Relaxed structures: F-43m InP(110) on P-4m2 AlGaAs2(100) [zincblende (110)]

1 cell of InP(110) on 1 of AlGaAs2(100), with [1-10] along [010]; the film is strained by −3.6% and −4.0% in the plane and +3.1% along its normal. The learned potential PET-MAD placed the film on the substrate, for up to three pairs of terminations. DFT then relaxed up to 6 Å on each side of the interface, with the rest of the substrate held and the rest of the film rigid, and the same atoms of each slab alone.

The strained slab of F-43m InP(110) alone (11 In and 11 P atoms), relaxed in r2SCAN+rVV10:
22
Lattice="3.9959 0 0 0 5.6719 0 0 0 35.84" pbc="T T F"
P 1.995 3.837 6.922
In 3.993 5.13 7.61
In 1.995 2.724 9.233
P 3.993 1.217 9.38
P 1.996 4.017 11.451
In 3.994 5.523 11.517
P 3.994 1.216 13.631
In 1.994 2.713 13.631
P 1.996 4.052 15.777
In 3.992 5.549 15.776
P 3.994 1.216 17.923
In 1.994 2.713 17.922
P 1.996 4.052 20.069
In 3.992 5.549 20.068
P 3.994 1.216 22.214
In 1.994 2.713 22.214
In 3.995 5.523 24.321
P 1.998 4.02 24.383
P 0.003 1.211 26.459
In 2.001 2.71 26.587
In 3.992 5.13 28.223
P 1.996 3.842 28.902

The interface (6 Al, 12 As, 6 Ga, 11 In and 11 P atoms), relaxed in r2SCAN+rVV10:
46
Lattice="3.9959 0 0 0 5.6719 0 0 0 60.48" pbc="T T F"
As 3.987 1.241 7.275
Al 1.989 2.427 7.932
Ga 0 0.022 9.422
As 1.997 4.26 9.514
As 3.993 1.405 11.489
Al 1.996 2.828 11.514
Ga 0 0 13.5
As 1.998 4.251 13.5
As 0 1.421 15.497
Al 1.998 2.836 15.497
Ga 0 0 17.495
As 1.998 4.251 17.495
As 0 1.421 19.493
Al 1.998 2.836 19.493
Ga 0 0 21.491
As 1.998 4.251 21.491
As 0 1.421 23.489
Al 1.998 2.836 23.489
Ga 0.003 0.001 25.492
As 2.001 4.255 25.479
As 0.004 1.418 27.496
Al 2.002 2.826 27.464
As 2.003 4.262 29.431
Ga 0.005 5.654 29.49
P 0.006 1.212 31.488
In 2.004 2.724 31.538
In 0.007 5.546 33.647
P 2.005 4.045 33.686
P 0.007 1.204 35.804
In 2.005 2.703 35.824
P 2.006 4.047 37.96
In 0.006 5.544 37.96
P 0.008 1.211 40.106
In 2.004 2.708 40.106
P 2.006 4.047 42.252
In 0.006 5.544 42.252
P 0.008 1.211 44.398
In 2.004 2.708 44.397
P 2.006 4.047 46.544
In 0.006 5.544 46.543
P 0.01 1.179 48.712
In 2.007 2.682 48.651
P 2.011 4.042 50.789
In 0.013 5.541 50.917
In 2.003 2.29 52.552
P 0.007 1.002 53.232
